Relaxed structures from a DFT study of an O dangling bond (backed by two Hf) near the interface of amorphous HfO2 on monolayer MoS2

They can include metastable forms and reference structures, such as a clean host or a free molecule. Learned potentials proposed many of the starting structures, and made any amorphous part.

A periodic cell (H7Hf46Mo16O96S32, charge +1), relaxed in HSE06+D3(BJ):
197
Lattice="12.6898 0 0 0 10.9897 0 0 0 19.6023" pbc="T T T"
S 1.296 1.41 1.623
S 4.454 1.413 1.634
S 7.622 1.412 1.621
S 10.807 1.413 1.631
S 12.405 4.148 1.621
S 2.875 4.152 1.645
S 6.04 4.161 1.619
S 9.222 4.151 1.618
S 1.3 6.896 1.621
S 4.452 6.916 1.643
S 7.626 6.919 1.613
S 10.808 6.903 1.606
S 2.885 9.662 1.631
S 6.045 9.662 1.648
S 9.215 9.674 1.631
S 12.402 9.653 1.598
Mo 12.398 0.485 3.149
Mo 7.628 3.248 3.143
Mo 9.21 5.992 3.133
Mo 12.392 5.985 3.145
Mo 1.291 8.729 3.145
Mo 10.811 8.743 3.136
Mo 2.867 0.503 3.174
Mo 6.04 0.503 3.169
Mo 9.209 0.498 3.156
Mo 1.289 3.231 3.175
Mo 4.464 3.243 3.167
Mo 10.811 3.251 3.155
Mo 2.879 5.988 3.17
Mo 6.05 5.997 3.151
Mo 4.46 8.74 3.173
Mo 7.636 8.746 3.162
S 10.792 6.902 4.649
S 12.399 9.638 4.648
S 1.275 1.399 4.688
S 4.458 1.418 4.702
S 7.63 1.423 4.691
S 10.799 1.407 4.664
S 2.885 4.154 4.7
S 6.059 4.168 4.681
S 9.216 4.169 4.676
S 12.388 4.165 4.686
S 1.288 6.899 4.682
S 4.475 6.903 4.694
S 7.641 6.909 4.68
S 2.868 9.647 4.688
S 6.054 9.658 4.704
S 9.228 9.656 4.68
O 2.45 1.999 7.133
H 11.157 7.436 7.142
O 12.069 2.573 7.212
H 9.103 3.415 7.16
O 12.009 10.669 7.195
O 12.1 7.506 7.313
O 9.274 10.796 7.346
H 6.304 5.44 7.469
O 6.728 6.31 7.529
Hf 10.73 1.12 7.565
O 1.588 4.76 7.559
O 3.611 6.628 7.585
O 5.314 3.895 7.75
O 4.295 9.806 7.782
O 8.985 2.827 7.918
O 1.908 9.773 7.929
O 5.141 1.106 8.212
Hf 3.073 0.519 8.292
Hf 1.003 2.85 8.263
Hf 3.585 4.737 8.262
O 11.004 5.005 8.301
O 7.515 8.992 8.438
Hf 12.648 9.278 8.381
Hf 0.092 5.816 8.539
Hf 6.575 2.599 8.644
Hf 3.243 8.23 8.604
Hf 5.96 10.238 8.815
O 1.277 7.523 9.011
O 7.473 0.695 9.196
Hf 7.204 7.087 9.25
Hf 9.118 10.085 9.232
O 1.054 1.13 9.259
O 10.705 8.809 9.336
O 9.09 6.405 9.389
O 10.583 0.663 9.467
O 2.961 3.199 9.525
O 7.473 4.362 9.543
O 5.27 8.081 9.545
Hf 9.606 4.387 9.577
O 0.546 4.24 9.83
O 3.698 5.534 10.139
O 3.154 0.166 10.29
O 0.435 9.708 10.326
O 12.211 6.532 10.416
O 5.942 2.534 10.504
O 11.101 3.177 10.563
O 3.039 8.277 10.724
O 5.779 10.576 10.747
O 8.434 8.502 10.795
Hf 10.207 7.35 10.877
O 8.557 2.632 11.003
O 6.478 6.212 11.049
Hf 0.871 7.94 11.144
Hf 1.156 0.517 11.155
O 8.867 10.913 11.239
Hf 10.306 1.54 11.305
O 10.267 5.342 11.339
Hf 4.605 6.97 11.265
Hf 7.116 1.054 11.389
Hf 2.955 3.965 11.422
Hf 6.849 4.152 11.536
Hf 12.198 4.656 11.592
Hf 4.034 10.198 11.831
O 1.518 5.384 11.929
O 1.799 2.291 12.062
O 11.637 8.251 12.08
O 12.056 0.767 12.197
O 4.893 4.237 12.266
O 5.209 8.594 12.454
O 2.068 10.241 12.454
Hf 8.282 9.3 12.689
O 4.543 0.629 13.025
O 6.877 2.424 13.02
O 8.194 4.686 13.026
O 9.284 7.404 12.962
O 1.524 7.87 12.993
O 3.777 6.527 13.125
O 7.14 10.867 13.133
O 9.813 1.684 13.287
O 12.326 3.585 13.34
O 9.963 9.834 13.492
O 12.217 6.159 13.638
O 2.798 4.011 13.65
Hf 1.794 6.059 13.95
Hf 11.068 7.951 14.005
Hf 11.19 0.352 14.119
Hf 1.334 2.59 14.108
O 6.043 5.959 14.193
Hf 8.563 3.029 14.261
Hf 5.04 7.747 14.296
Hf 1.619 9.445 14.346
Hf 5.922 0.909 14.394
Hf 4.652 4.476 14.414
Hf 8.08 6.302 14.381
O 7.198 8.324 14.356
O 12.274 9.588 14.5
O 1.724 0.53 14.645
O 3.578 9.099 14.805
O 4.828 2.52 15.122
Hf 11.595 4.79 15.149
O 10.031 6.205 15.116
O 12.471 1.754 15.329
O 0.958 4.547 15.293
O 1.379 7.527 15.34
O 10.215 3.282 15.433
O 7.553 1.796 15.514
O 7.86 4.557 15.513
O 3.443 5.804 15.461
O 5.731 10.328 15.636
O 10.211 0.542 15.809
O 10.004 8.727 15.879
O 2.295 2.584 16.08
O 5.258 7.82 16.332
O 12.028 6.504 16.434
O 7.876 6.983 16.487
Hf 7.069 8.937 16.518
O 5.318 4.524 16.604
O 1.678 9.668 16.612
Hf 1.314 0.714 16.685
Hf 3.904 9.502 16.813
Hf 11.26 2.083 17.011
Hf 4.266 2.444 17.077
O 11.868 4.063 17.139
Hf 10.23 7.127 17.096
Hf 0.872 7.708 17.213
O 8.109 10.506 17.19
O 3.368 0.526 17.285
Hf 1.256 3.972 17.258
Hf 7.227 5.093 17.314
Hf 10.311 10.183 17.342
O 12.108 0.131 17.406
Hf 3.829 5.966 17.424
Hf 7.785 1.557 17.472
O 3.09 7.905 17.789
O 5.84 1.563 17.916
O 1.673 5.901 17.851
O 11.711 8.453 17.922
O 0.594 2.207 17.999
O 3.282 3.973 18.045
O 7.831 3.447 18.133
O 5.663 9.465 18.121
O 9.774 1.293 18.19
O 9.215 5.669 18.227
O 9.14 8.532 18.335
H 5.85 10.36 18.433
H 9.595 4.839 18.522
O 5.684 6.133 18.538
H 5.842 7.019 18.876
H 9.13 8.334 19.27

A periodic cell (H15Hf92Mo32O192S64, net moment 1 μB), relaxed in HSE06+D3(BJ):
395
Lattice="12.6898 10.9897 0 -12.6898 10.9897 0 0 0 19.6023" pbc="T T T"
S -5.037 6.936 1.526
S -1.841 6.921 1.515
S 1.337 6.932 1.542
S -9.775 9.703 1.548
S -3.436 9.712 1.538
S -0.24 9.699 1.514
S -5.037 12.442 1.541
S -1.85 17.926 1.542
S 1.325 17.924 1.545
S -0.256 20.689 1.536
S 1.321 1.445 1.567
S -3.427 4.173 1.555
S -0.253 4.176 1.557
S 2.905 4.188 1.584
S 4.483 6.958 1.586
S 7.659 6.954 1.559
S -6.624 9.703 1.561
S 2.928 9.701 1.555
S 6.082 9.699 1.591
S 9.251 9.712 1.577
S -8.21 12.444 1.563
S -1.841 12.449 1.568
S 1.327 12.435 1.563
S 4.485 12.436 1.571
S 7.656 12.429 1.561
S 10.842 12.438 1.585
S -6.619 15.185 1.562
S -3.427 15.177 1.563
S -0.256 15.174 1.56
S 2.901 15.174 1.581
S 6.068 15.172 1.554
S 4.472 17.942 1.57
Mo -1.832 8.765 3.035
Mo -0.259 0.52 3.102
Mo -1.844 3.286 3.109
Mo 1.321 3.271 3.116
Mo -6.614 6.026 3.078
Mo -3.443 6.025 3.058
Mo -0.257 6.022 3.072
Mo 2.909 6.025 3.106
Mo 6.08 6.031 3.098
Mo -8.198 8.78 3.096
Mo -5.032 8.768 3.061
Mo 1.33 8.768 3.067
Mo 4.495 8.781 3.115
Mo 7.669 8.777 3.11
Mo -9.788 11.523 3.105
Mo -6.616 11.525 3.093
Mo -3.448 11.529 3.077
Mo -0.26 11.507 3.087
Mo 2.901 11.522 3.109
Mo 6.073 11.527 3.114
Mo 9.242 11.525 3.11
Mo -8.195 14.268 3.108
Mo -5.026 14.27 3.084
Mo -1.845 14.276 3.108
Mo 1.318 14.26 3.114
Mo 4.492 14.266 3.107
Mo 7.662 14.269 3.085
Mo -3.444 17.017 3.082
Mo -0.26 17.014 3.084
Mo 2.904 17.014 3.1
Mo -1.84 19.764 3.074
Mo 1.328 19.759 3.072
S 1.309 1.431 4.639
S -3.445 4.213 4.622
S -0.261 4.215 4.636
S -5.021 6.947 4.601
S -1.862 6.944 4.577
S 1.32 6.945 4.621
S 4.499 6.942 4.643
S 7.671 6.943 4.633
S -9.788 9.681 4.629
S -6.6 9.685 4.628
S -3.426 9.658 4.557
S -0.257 9.657 4.584
S 2.893 9.682 4.635
S 9.272 9.677 4.63
S -8.197 12.433 4.643
S -5.031 12.44 4.624
S -1.868 12.422 4.625
S 1.3 12.417 4.634
S 10.826 12.434 4.639
S 7.655 12.452 4.643
S -6.6 15.188 4.63
S -3.445 15.192 4.63
S -0.262 15.201 4.639
S 2.914 15.186 4.648
S 6.086 15.195 4.623
S -1.86 17.931 4.601
S 1.324 17.935 4.625
S 4.501 17.933 4.627
S -0.244 20.652 4.604
S 2.917 4.196 4.652
S 6.085 9.693 4.659
S 4.485 12.44 4.651
H -3.658 10.134 6.668
H -1.417 7.45 6.931
H -1.425 18.43 6.935
H -3.654 3.422 7.127
H -3.678 14.403 7.144
O 11.707 10.605 7.247
O -10.207 13.047 7.225
O 2.479 13.025 7.22
O -0.631 2.566 7.332
O -0.809 10.671 7.26
O -3.55 10.801 7.349
O 9.043 10.861 7.33
O -0.633 13.568 7.336
O -0.557 7.529 7.35
H -6.406 16.41 7.439
H 6.289 16.428 7.441
O -0.562 18.507 7.351
O 6.717 6.281 7.547
Hf -1.973 12.195 7.543
O 1.577 4.775 7.614
O -5.977 6.303 7.552
O 3.619 6.616 7.64
Hf 10.68 12.225 7.564
O 1.583 15.762 7.617
O 3.611 17.624 7.649
O -8.419 9.815 7.82
O 4.293 9.795 7.807
O -7.378 14.874 7.801
O 5.311 14.88 7.793
O -10.836 9.805 7.928
O 1.89 9.784 7.949
O -3.745 13.81 7.906
O 8.959 13.808 7.88
O 5.162 12.077 8.24
Hf 1.028 2.87 8.337
Hf 3.579 4.729 8.284
O -1.701 5.015 8.328
Hf -9.621 11.521 8.31
Hf 3.085 11.506 8.303
O -7.54 12.088 8.258
Hf 1.035 13.849 8.335
Hf 3.579 15.731 8.285
O -1.694 15.997 8.341
Hf -0.046 9.3 8.396
Hf -0.073 20.286 8.385
O -5.147 8.998 8.477
O 7.56 8.956 8.503
Hf 0.08 5.833 8.557
Hf -9.48 8.248 8.616
Hf 3.235 8.228 8.619
Hf 6.569 13.582 8.634
Hf 0.08 16.816 8.565
Hf -6.118 13.586 8.662
Hf -6.739 10.228 8.842
Hf 5.979 10.206 8.805
O 1.273 7.527 9.05
O 1.253 18.532 9.048
O 7.527 11.645 9.149
O -5.212 11.667 9.248
O 1.034 1.118 9.281
Hf 7.192 7.034 9.254
Hf -5.502 7.072 9.252
O 1.043 12.109 9.296
O -3.607 6.434 9.435
O -1.999 8.85 9.4
Hf 9.106 10.039 9.394
Hf -3.602 10.068 9.398
O -2.239 11.709 9.437
O -3.596 17.409 9.443
O -1.989 19.813 9.406
O 10.479 11.695 9.453
O 2.94 3.212 9.589
Hf -3.085 4.416 9.605
O -7.411 8.102 9.557
O 5.283 8.077 9.556
O 2.953 14.205 9.581
O -5.215 15.371 9.566
Hf -3.086 15.388 9.608
O 7.485 15.351 9.551
O 0.529 4.264 9.873
O 0.543 15.246 9.878
O 3.712 5.531 10.174
O 3.7 16.527 10.175
O 0.431 9.715 10.349
O -9.541 11.166 10.313
O 3.163 11.169 10.305
O 0.415 20.713 10.337
O -0.496 6.553 10.441
O -6.747 13.529 10.528
O 5.956 13.506 10.503
O -0.49 17.532 10.455
O -1.6 3.196 10.586
O -1.589 14.177 10.585
O 3.049 8.288 10.738
O 5.804 10.574 10.736
O 3.036 19.283 10.731
O -4.251 8.544 10.847
O -6.917 10.576 10.775
Hf -2.479 7.359 10.929
O 8.461 8.531 10.86
Hf -2.477 18.327 10.943
O -4.142 13.63 11.026
O 8.544 13.613 11.02
O -6.221 6.21 11.054
O 6.481 6.214 11.081
Hf 0.869 7.952 11.165
Hf -11.531 11.514 11.178
Hf 1.17 11.512 11.186
Hf 0.857 18.955 11.167
Hf 4.609 6.981 11.283
O -3.822 10.93 11.309
O 8.865 10.922 11.29
Hf -2.387 12.553 11.323
Hf 10.304 12.552 11.32
Hf 4.602 17.981 11.271
O -2.43 5.351 11.367
Hf 7.108 12.048 11.424
Hf -5.593 12.052 11.426
O -2.429 16.323 11.379
Hf 2.965 3.982 11.465
Hf 2.96 14.971 11.46
Hf 6.844 15.137 11.544
Hf -0.491 4.677 11.628
Hf -5.841 15.145 11.564
Hf -0.488 15.655 11.63
Hf 4.05 10.202 11.832
Hf -8.661 10.205 11.858
O 1.516 5.396 11.959
O 1.511 16.375 11.969
O 1.799 2.293 12.092
O -1.05 8.264 12.117
O 1.801 13.283 12.095
O -1.051 19.253 12.122
O -0.643 0.769 12.195
O -0.641 11.753 12.192
O -7.79 15.22 12.303
O 4.899 15.197 12.289
O -7.491 8.601 12.482
O 5.22 8.604 12.475
O -10.632 10.235 12.47
O 2.089 10.238 12.472
Hf -4.416 9.303 12.76
Hf 8.277 9.295 12.761
O -4.499 4.677 13.024
O -3.404 7.403 12.983
O 1.523 7.876 13.014
O -8.142 11.624 13.045
O 4.572 11.623 13.015
O -5.817 13.415 13.046
O 6.873 13.408 13.032
O -4.494 15.671 13.046
O -3.399 18.385 12.998
O 1.525 18.863 13.014
O 3.773 6.54 13.131
O 3.77 17.513 13.111
O -5.558 10.872 13.172
O 7.142 10.871 13.166
O -2.87 12.684 13.302
O 9.813 12.676 13.297
O -0.37 3.583 13.357
O -0.368 14.571 13.367
O -2.723 9.834 13.519
O 9.966 9.834 13.519
O -0.483 6.153 13.64
O 2.798 4.019 13.682
O 2.8 15.007 13.686
O -0.483 17.146 13.657
Hf 1.798 6.069 13.975
Hf -1.62 7.949 14.047
Hf 1.797 17.057 13.974
Hf 1.332 2.595 14.132
Hf -1.492 11.347 14.132
Hf 11.195 11.348 14.132
Hf 1.333 13.585 14.136
Hf -1.619 18.937 14.056
O -6.652 5.955 14.181
O 6.038 5.964 14.203
Hf -7.667 7.732 14.32
Hf 5.037 7.752 14.321
Hf -4.134 14.013 14.288
Hf 8.554 14.012 14.275
Hf 4.654 4.478 14.449
Hf -4.62 6.293 14.389
O -5.5 8.317 14.377
O 7.197 8.319 14.386
Hf 1.62 9.448 14.366
Hf -6.776 11.891 14.441
Hf 5.917 11.885 14.433
Hf 4.657 15.459 14.436
Hf -4.616 17.282 14.408
Hf 1.614 20.436 14.371
O -0.416 9.59 14.523
O -0.419 20.583 14.525
O -10.976 11.522 14.658
O 1.713 11.522 14.656
O -9.12 9.099 14.823
O 3.571 9.099 14.829
O -2.672 6.185 15.123
O -7.881 13.501 15.14
O 4.807 13.491 15.13
O -2.667 17.177 15.143
Hf -1.104 4.786 15.161
Hf -1.1 15.777 15.174
O -0.229 1.759 15.335
O 0.952 4.557 15.308
O -0.228 12.745 15.34
O 0.958 15.547 15.316
O -2.484 3.279 15.441
O 1.366 7.535 15.358
O 1.359 18.524 15.36
O -4.856 4.541 15.502
O 3.445 5.83 15.468
O -5.148 12.785 15.538
O 7.543 12.781 15.526
O -2.481 14.269 15.453
O -4.852 15.534 15.521
O 3.464 16.842 15.451
O -6.97 10.317 15.662
O 5.723 10.308 15.652
O -2.483 11.525 15.806
O 10.207 11.527 15.807
O -2.717 8.713 15.872
O 9.988 8.712 15.88
O 2.276 2.587 16.096
O 2.276 13.572 16.098
O -7.435 7.814 16.346
O -0.682 6.531 16.417
O 5.25 7.814 16.352
O -0.675 17.509 16.444
O -4.827 6.949 16.468
O 7.865 6.958 16.488
Hf -5.614 8.911 16.568
Hf 7.07 8.913 16.576
O -11.025 9.672 16.627
O 1.661 9.67 16.628
O -7.387 15.511 16.598
O 5.303 15.506 16.582
Hf -11.391 11.706 16.702
Hf 1.296 11.703 16.703
Hf -8.784 9.51 16.832
Hf 3.9 9.504 16.838
Hf -1.443 2.086 17.024
Hf -1.443 13.071 17.029
O -0.837 4.075 17.142
Hf -2.489 7.119 17.104
Hf -8.443 13.441 17.096
Hf 4.249 13.435 17.089
Hf -2.479 18.113 17.12
Hf 0.845 7.721 17.232
O -4.596 10.523 17.16
O 8.098 10.518 17.16
O -0.831 15.057 17.151
Hf 0.855 18.71 17.237
Hf 1.239 3.979 17.277
Hf -5.471 5.077 17.318
Hf -2.408 10.187 17.346
Hf 10.291 10.188 17.349
O -9.336 11.519 17.29
O 3.353 11.515 17.289
Hf 1.244 14.964 17.284
Hf -5.47 16.071 17.335
Hf 3.814 5.981 17.441
O -0.6 11.113 17.404
O 12.095 11.118 17.402
Hf 3.819 16.972 17.431
Hf -4.927 12.545 17.506
Hf 7.768 12.541 17.494
O 1.647 5.915 17.839
O 3.071 7.909 17.792
O 1.663 16.901 17.838
O 3.078 18.9 17.785
O -1.042 8.457 17.921
O -6.873 12.563 17.917
O 5.822 12.557 17.906
O -1.024 19.453 17.926
O 0.564 2.211 17.995
O 3.26 3.992 18.036
O 0.57 13.193 18.001
O 3.27 14.978 18.029
O -7.03 9.443 18.131
O 5.655 9.456 18.133
O -4.854 14.43 18.136
O 7.837 14.427 18.12
O -3.507 5.664 18.213
O -2.929 12.263 18.181
O 9.764 12.265 18.179
O -3.503 16.657 18.226
O -3.67 8.521 18.262
O 9.048 8.531 18.285
O -7.011 6.083 18.509
O 5.675 6.088 18.52
H -6.843 10.309 18.511
H 5.837 10.327 18.505
H -3.138 4.88 18.626
H -3.135 15.875 18.642
H -6.852 6.856 19.055
H 5.831 6.856 19.074
H -3.776 8.378 19.203
H 8.957 8.394 19.228

A periodic cell (H15Hf92Mo32O192S64, charge -1), relaxed in HSE06+D3(BJ):
395
Lattice="12.6898 10.9897 0 -12.6898 10.9897 0 0 0 19.6023" pbc="T T T"
S -5.059 6.877 1.531
S -1.865 6.864 1.519
S 1.312 6.873 1.541
S 7.635 6.89 1.549
S -9.798 9.639 1.549
S -0.266 9.637 1.522
S -5.059 12.377 1.542
S -1.872 17.862 1.534
S 1.303 17.862 1.544
S -0.278 20.624 1.527
S 1.302 1.382 1.559
S -3.451 4.114 1.551
S -0.275 4.117 1.55
S 2.881 4.124 1.579
S 4.457 6.895 1.579
S -6.646 9.636 1.567
S -3.46 9.649 1.552
S 2.901 9.64 1.555
S 6.054 9.637 1.584
S 9.225 9.65 1.566
S -8.232 12.379 1.562
S -1.865 12.384 1.572
S 1.302 12.372 1.565
S 4.46 12.375 1.57
S 7.633 12.369 1.555
S 10.82 12.376 1.574
S -6.643 15.122 1.554
S -3.45 15.114 1.557
S -0.278 15.112 1.558
S 2.877 15.111 1.581
S 6.044 15.112 1.553
S 4.449 17.88 1.573
Mo -1.855 8.703 3.045
Mo -0.281 0.457 3.091
Mo -1.865 3.224 3.1
Mo 1.297 3.208 3.11
Mo -6.637 5.964 3.08
Mo -3.465 5.963 3.06
Mo -0.28 5.96 3.071
Mo 2.885 5.962 3.101
Mo 6.056 5.968 3.09
Mo -8.223 8.717 3.1
Mo -5.056 8.705 3.071
Mo 1.307 8.707 3.07
Mo 4.471 8.718 3.11
Mo 7.645 8.714 3.098
Mo -0.283 11.446 3.093
Mo -9.812 11.46 3.103
Mo -6.64 11.462 3.095
Mo -3.471 11.468 3.084
Mo 2.878 11.46 3.11
Mo 6.051 11.464 3.11
Mo 9.219 11.46 3.1
Mo -8.218 14.205 3.104
Mo -5.05 14.209 3.079
Mo -1.868 14.216 3.106
Mo 1.294 14.198 3.115
Mo 4.469 14.204 3.107
Mo 7.641 14.206 3.081
Mo -3.467 16.956 3.074
Mo -0.284 16.954 3.08
Mo 2.88 16.951 3.1
Mo -1.868 19.702 3.062
Mo 1.302 19.696 3.07
S 1.282 1.368 4.634
S -3.465 4.146 4.618
S 2.893 4.132 4.646
S -0.285 4.151 4.631
S -5.043 6.88 4.605
S -1.882 6.878 4.583
S 1.298 6.88 4.621
S 4.477 6.878 4.637
S 7.648 6.882 4.624
S -9.817 9.62 4.631
S -6.626 9.624 4.634
S -3.45 9.598 4.568
S -0.278 9.597 4.591
S 2.873 9.618 4.636
S 9.242 9.613 4.621
S -8.222 12.373 4.641
S -5.057 12.383 4.625
S -1.891 12.367 4.628
S 1.279 12.356 4.638
S 4.465 12.376 4.649
S 7.638 12.385 4.639
S 10.809 12.368 4.624
S -6.624 15.128 4.625
S -3.469 15.134 4.624
S -0.287 15.142 4.637
S 2.891 15.124 4.649
S 6.066 15.13 4.623
S -1.886 17.873 4.596
S 1.298 17.874 4.624
S 4.477 17.868 4.629
S -0.278 20.591 4.595
S 6.064 9.628 4.652
H -3.64 10.106 6.681
H -1.429 7.43 6.962
H -1.413 18.442 6.952
H -3.664 14.385 7.128
H -3.701 3.434 7.153
O 12.034 10.683 7.237
O -10.214 13.011 7.203
O 2.464 13.032 7.21
O -0.638 2.606 7.299
O -0.554 7.519 7.349
O -0.813 10.661 7.255
O -0.64 13.558 7.328
O -0.535 18.507 7.336
O -3.551 10.783 7.355
O 9.268 10.804 7.367
H 6.284 16.445 7.429
O -5.967 6.312 7.542
Hf 10.745 12.102 7.518
Hf -1.978 12.184 7.55
H -6.392 16.428 7.485
O 1.592 4.768 7.607
O 6.707 6.31 7.586
O 3.616 6.633 7.645
O 1.585 15.76 7.607
O 3.625 17.615 7.633
O -8.38 9.801 7.821
O 4.284 9.821 7.815
O -7.372 14.875 7.802
O 5.316 14.9 7.784
O -3.731 13.794 7.891
O 8.89 13.874 7.943
O -10.77 9.775 7.976
O 1.885 9.795 7.952
O 5.147 12.115 8.238
Hf 1.01 2.853 8.292
Hf 3.584 4.736 8.286
O -1.688 5.025 8.346
Hf -9.607 11.513 8.317
Hf 3.078 11.524 8.308
O -7.527 12.079 8.259
Hf 1.024 13.855 8.328
Hf 3.584 15.731 8.281
O -1.684 16.001 8.323
Hf -0.046 9.292 8.395
Hf -0.033 20.274 8.401
O -5.134 8.975 8.499
O 7.51 9.012 8.46
Hf 0.094 5.823 8.564
Hf -9.44 8.233 8.63
Hf 3.235 8.244 8.626
Hf 6.588 13.615 8.647
Hf 0.092 16.823 8.553
Hf -6.116 13.58 8.662
Hf -6.717 10.216 8.849
Hf 5.96 10.26 8.825
O 1.273 7.534 9.052
O 1.29 18.509 9.055
Hf 9.125 10.121 9.221
O 7.473 11.698 9.215
O 1.07 1.134 9.295
Hf -5.495 7.028 9.268
Hf 7.199 7.12 9.266
O -5.198 11.663 9.254
O 1.038 12.12 9.295
O -3.587 6.436 9.433
O -1.989 8.842 9.402
Hf -3.595 10.053 9.411
O -2.232 11.703 9.445
O -3.605 17.41 9.408
O -1.98 19.823 9.366
O 10.572 11.699 9.452
O 2.975 3.215 9.58
Hf -3.09 4.4 9.597
O -7.399 8.078 9.571
O 5.267 8.102 9.574
O 2.952 14.207 9.579
O -5.196 15.327 9.565
Hf -3.08 15.404 9.591
O 7.455 15.43 9.579
O 0.554 4.254 9.871
O 0.546 15.25 9.877
O 3.692 5.548 10.172
O 3.712 16.534 10.172
O 0.427 9.721 10.347
O -9.521 11.17 10.325
O 3.152 11.173 10.312
O -0.487 17.539 10.431
O 0.446 20.702 10.356
O -0.484 6.547 10.45
O -6.745 13.519 10.531
O 5.957 13.546 10.513
O -1.589 3.201 10.586
O -1.595 14.188 10.585
O 3.039 8.293 10.748
O 8.426 8.512 10.82
O -6.901 10.562 10.782
O 5.775 10.597 10.762
O 3.053 19.285 10.752
Hf -2.47 7.346 10.935
O -4.233 8.538 10.861
Hf -2.486 18.369 10.885
O 8.56 13.647 10.988
O -6.207 6.235 11.109
O 6.478 6.212 11.056
O -4.143 13.617 11.054
Hf 0.872 7.958 11.169
O 8.871 10.932 11.249
Hf -11.521 11.516 11.179
Hf 1.165 11.516 11.182
Hf 0.874 18.934 11.167
Hf 4.609 6.979 11.279
O -3.816 10.926 11.318
Hf 10.311 12.542 11.294
Hf -2.39 12.558 11.325
Hf 4.609 17.976 11.296
Hf 2.958 3.983 11.449
O -2.426 5.348 11.377
Hf -5.591 12.049 11.434
Hf 7.123 12.058 11.39
O -2.428 16.353 11.35
Hf 2.953 14.982 11.453
Hf -0.488 4.668 11.617
Hf -5.838 15.144 11.551
Hf 6.844 15.154 11.561
Hf -0.497 15.673 11.617
Hf 4.038 10.201 11.842
Hf -8.654 10.205 11.862
O 1.515 5.398 11.965
O 1.512 16.406 11.957
O 1.804 2.297 12.097
O -1.047 8.265 12.122
O 1.799 13.291 12.092
O -1.049 19.247 12.099
O -0.634 0.78 12.196
O -0.641 11.761 12.197
O 4.897 4.24 12.289
O 4.89 15.225 12.296
O -7.479 8.605 12.494
O 5.216 8.606 12.471
O 2.068 10.238 12.472
O -10.614 10.253 12.489
Hf 8.278 9.312 12.702
Hf -4.408 9.304 12.766
O -4.49 4.686 13.04
O -3.398 7.404 12.998
O 1.525 7.878 13.02
O -8.123 11.629 13.042
O 6.881 13.418 13.025
O -4.49 15.679 13.032
O -3.405 18.406 12.977
O 1.526 18.876 13.021
O 3.776 6.542 13.134
O 7.136 10.878 13.139
O 4.529 11.612 13.053
O -5.821 13.423 13.054
O 3.772 17.526 13.143
O -5.543 10.878 13.185
O -2.862 12.688 13.31
O 9.812 12.685 13.282
O -0.362 3.594 13.364
O -0.367 14.588 13.358
O -2.716 9.838 13.525
O 9.966 9.847 13.49
O 2.802 4.024 13.683
O -0.476 6.166 13.661
O 2.789 15.021 13.678
O -0.477 17.159 13.658
Hf 1.801 6.07 13.975
Hf 1.79 17.066 13.977
Hf -1.628 18.953 14.021
Hf 1.336 2.601 14.133
Hf -1.615 7.951 14.052
Hf -1.486 11.35 14.132
Hf 11.189 11.357 14.115
Hf 1.329 13.594 14.129
O -6.651 5.964 14.203
O 6.044 5.969 14.193
Hf -7.654 7.751 14.333
Hf 5.043 7.757 14.313
Hf -4.132 14.023 14.278
Hf 8.561 14.015 14.271
Hf 4.658 4.483 14.436
Hf -4.614 6.295 14.401
O -5.492 8.323 14.392
O 7.199 8.331 14.367
Hf 1.621 9.45 14.368
Hf -6.769 11.896 14.444
Hf 5.921 11.895 14.41
Hf 4.647 15.476 14.438
Hf -4.611 17.299 14.386
Hf 1.614 20.446 14.375
O -0.413 9.593 14.532
O -0.42 20.593 14.508
O -10.965 11.529 14.669
O 1.709 11.526 14.655
O -9.122 9.098 14.837
O 3.574 9.103 14.825
O -2.666 6.191 15.138
O -7.878 13.507 15.139
O 4.817 13.508 15.123
O -2.661 17.195 15.124
Hf -1.097 4.792 15.164
Hf -1.101 15.787 15.174
O -0.223 1.763 15.335
O 0.959 4.563 15.315
O -0.228 12.756 15.336
O 0.954 15.552 15.315
O -2.477 3.283 15.44
O 1.373 7.537 15.365
O 1.354 18.53 15.367
O -4.845 4.545 15.514
O 3.453 5.832 15.468
O -5.14 12.796 15.538
O 7.547 12.789 15.523
O -2.48 14.28 15.451
O -4.843 15.547 15.508
O 3.446 16.829 15.473
O 5.731 10.322 15.64
O -6.967 10.314 15.66
O -2.479 11.531 15.807
O 10.21 11.536 15.799
O -2.71 8.717 15.879
O 9.987 8.728 15.866
O 2.282 2.594 16.102
O 2.281 13.581 16.09
O 5.261 7.826 16.344
O -0.674 6.532 16.436
O -7.433 7.819 16.362
O -4.823 6.956 16.483
O 7.873 6.969 16.471
Hf 7.08 8.927 16.55
O -0.675 17.497 16.464
Hf -5.611 8.918 16.577
O -11.027 9.678 16.636
O 1.668 9.677 16.631
O -7.379 15.516 16.594
O 5.305 15.513 16.592
Hf -11.388 11.713 16.706
Hf 1.304 11.709 16.698
Hf -8.786 9.513 16.841
Hf 3.91 9.512 16.83
Hf -1.44 2.092 17.019
Hf -1.438 13.077 17.025
O -0.832 4.079 17.145
Hf -2.482 7.124 17.113
Hf -8.438 13.448 17.093
Hf 4.256 13.444 17.08
Hf -2.48 18.125 17.104
Hf 0.854 7.725 17.235
O -4.591 10.531 17.162
O 8.102 10.529 17.158
O -0.828 15.056 17.152
Hf 0.852 18.71 17.242
Hf 1.245 3.985 17.281
Hf -5.468 5.081 17.324
Hf -2.401 10.191 17.343
Hf 10.292 10.197 17.337
O -9.331 11.525 17.295
O 3.36 11.523 17.28
Hf 1.247 14.969 17.28
Hf -5.464 16.082 17.319
Hf 3.823 5.986 17.437
O -0.593 11.12 17.402
O 12.095 11.128 17.403
Hf 3.819 16.972 17.443
Hf -4.919 12.555 17.503
Hf 7.769 12.55 17.488
O 1.659 5.921 17.845
O 3.084 7.915 17.788
O 1.663 16.902 17.849
O 3.076 18.903 17.795
O -1.035 8.467 17.927
O -6.866 12.565 17.913
O 5.823 12.563 17.904
O -1.025 19.465 17.914
O 0.571 2.217 18
O 3.271 3.998 18.038
O 0.58 13.197 17.999
O 3.271 14.977 18.034
O -7.03 9.47 18.135
O 5.666 9.469 18.119
O -4.854 14.441 18.129
O 7.835 14.432 18.131
O -3.499 5.666 18.221
O -2.924 12.274 18.182
O 9.764 12.278 18.172
O -3.496 16.664 18.211
O -3.663 8.529 18.267
O 9.05 8.538 18.271
O -7.007 6.086 18.519
O 5.687 6.103 18.511
H -6.848 10.349 18.488
H 5.849 10.343 18.484
H -3.129 4.878 18.626
H -3.124 15.879 18.618
H 5.848 6.887 19.04
H -6.845 6.859 19.064
H -3.763 8.409 19.212
H 8.962 8.42 19.217
